Relaxed point defects in HfRhSi (Pnma)

Each is one defect in a periodic cell, named by the atoms that it adds and removes. Nearby atoms may have rearranged, and its site needn't be the most stable one. Unless it was free, the lattice is the bulk crystal's, which may come from another functional.

Al in place of one Hf atom (AlHf15Rh16Si16), relaxed in r2SCAN:
48
Lattice="-6.4908 0 7.4075 -6.4908 0 -7.4075 6.4908 -7.7982 0" pbc="T T T"
Si -1.791 -4.85 -6.515
Al 0.127 -6.819 -6.043
Hf -3.126 -2.907 -5.065
Si -5.045 -0.979 -4.605
Rh -0.946 -4.913 -4.244
Rh -7.436 -0.93 -4.244
Rh 1.014 -6.821 -3.242
Rh -5.519 -2.912 -3.209
Si -1.459 -2.953 -2.866
Si -7.949 -2.889 -2.866
Si -1.444 -6.821 -2.798
Hf -3.378 -0.976 -2.357
Hf -3.358 -4.845 -2.338
Hf -9.849 -0.998 -2.338
Hf -0.115 -4.886 -1.35
Hf -6.63 -4.83 -1.37
Hf -6.607 -0.958 -1.349
Si -4.682 -6.821 -0.876
Si 1.791 -6.821 -0.86
Si -4.707 -2.911 -0.852
Rh -2.307 -6.821 -0.488
Rh -8.758 -2.923 -0.485
Rh -2.267 -2.919 -0.485
Rh 4.315 -6.821 -0.43
Rh -4.274 -4.898 0.475
Rh 2.305 -4.87 0.483
Rh -4.185 -0.972 0.482
Rh -10.764 -0.946 0.474
Si -1.783 -4.89 0.863
Si -8.274 -0.952 0.864
Si -1.792 -0.992 0.894
Hf 0.139 -6.82 1.356
Hf 0.132 -3.004 1.384
Hf -6.359 -2.84 1.383
Hf -3.126 -2.937 2.342
Hf -3.11 -6.819 2.352
Hf 3.416 -6.819 2.354
Si -5.045 -4.863 2.804
Si 1.492 -4.899 2.856
Si -4.998 -0.944 2.855
Rh -0.971 -4.868 3.231
Rh -7.461 -0.975 3.232
Rh 0.962 -6.821 4.249
Rh -5.519 -2.93 4.198
Si -1.473 -6.821 4.59
Hf -3.377 -4.866 5.05
Hf -6.631 -1.012 6.038
Si -4.707 -2.932 6.555

Al in place of one Rh atom (AlHf16Rh15Si16), relaxed in r2SCAN:
48
Lattice="-6.4908 0 7.4075 -6.4908 0 -7.4075 6.4908 -7.7982 0" pbc="T T T"
Si -1.748 -4.871 -6.53
Hf 0.141 -6.82 -6.115
Hf -3.084 -2.958 -5.065
Si -4.992 -1.002 -4.646
Rh -0.927 -4.904 -4.155
Rh -7.418 -0.94 -4.155
Al 0.977 -6.82 -3.253
Rh -5.511 -2.895 -3.213
Si -1.545 -6.821 -2.78
Si -7.944 -2.923 -2.821
Si -1.454 -2.92 -2.822
Hf -3.378 -4.843 -2.341
Hf -9.869 -0.999 -2.341
Hf -3.37 -0.965 -2.331
Hf -6.617 -4.893 -1.373
Hf -0.155 -4.894 -1.327
Hf -6.646 -0.949 -1.327
Si -4.695 -6.821 -0.897
Si -4.718 -2.902 -0.874
Si 1.773 -6.821 -0.805
Rh 4.233 -6.82 -0.495
Rh -8.758 -2.924 -0.485
Rh -2.267 -2.918 -0.485
Rh -2.294 -6.821 -0.437
Rh -4.216 -4.843 0.448
Rh -10.707 -1 0.448
Rh 2.303 -4.855 0.513
Rh -4.188 -0.988 0.513
Si -1.79 -4.867 0.888
Si -8.281 -0.976 0.889
Si -1.748 -0.972 0.878
Hf 0.117 -6.82 1.375
Hf -6.353 -2.907 1.357
Hf 0.138 -2.936 1.357
Hf -3.163 -6.821 2.35
Hf 3.386 -6.82 2.349
Hf -3.084 -2.886 2.342
Si 1.471 -4.866 2.849
Si -4.991 -4.841 2.761
Si -5.02 -0.977 2.848
Rh -0.957 -4.855 3.22
Rh -7.447 -0.988 3.22
Rh 0.972 -6.821 4.177
Rh -5.51 -2.947 4.194
Si -1.488 -6.821 4.538
Hf -3.37 -4.878 5.077
Hf -6.617 -0.95 6.035
Si -4.718 -2.94 6.534

Al in place of one Si atom (AlHf16Rh16Si15), relaxed in r2SCAN:
48
Lattice="-6.4908 0 7.4075 -6.4908 0 -7.4075 6.4908 -7.7982 0" pbc="T T T"
Si -1.783 -4.868 -6.546
Hf 0.131 -6.823 -6.044
Hf -3.124 -2.915 -5.073
Si -5.028 -0.971 -4.566
Rh -0.976 -4.877 -4.198
Rh -7.467 -0.972 -4.198
Rh 0.948 -6.823 -3.224
Rh -5.523 -2.928 -3.212
Si -7.969 -2.93 -2.859
Si -1.478 -2.919 -2.859
Si -1.453 -6.823 -2.82
Hf -3.376 -4.864 -2.339
Hf -9.867 -0.985 -2.339
Hf -3.363 -1.014 -2.349
Hf -6.618 -4.862 -1.374
Hf -0.149 -4.812 -1.386
Hf -6.64 -1.036 -1.386
Si -4.707 -6.823 -0.873
Al 1.817 -6.823 -0.867
Si -4.711 -2.93 -0.853
Rh -2.271 -6.823 -0.49
Rh 4.266 -6.823 -0.485
Rh -8.76 -2.912 -0.488
Rh -2.269 -2.936 -0.488
Rh -4.212 -4.881 0.486
Rh 2.274 -4.854 0.505
Rh -10.703 -0.968 0.486
Rh -4.217 -0.995 0.505
Si -1.785 -4.883 0.869
Si -8.276 -0.966 0.869
Si -1.783 -0.981 0.861
Hf 0.109 -6.823 1.425
Hf -6.365 -2.924 1.376
Hf 0.126 -2.925 1.376
Hf -3.126 -6.823 2.347
Hf 3.381 -6.823 2.319
Hf -3.124 -2.933 2.334
Si -5.028 -4.878 2.841
Si 1.471 -4.874 2.843
Si -5.02 -0.975 2.843
Rh -0.963 -4.881 3.207
Rh -7.454 -0.967 3.207
Rh 0.972 -6.823 4.195
Rh -5.523 -2.92 4.195
Si -1.473 -6.823 4.58
Hf -3.363 -4.835 5.059
Hf -6.618 -0.987 6.033
Si -4.711 -2.919 6.555
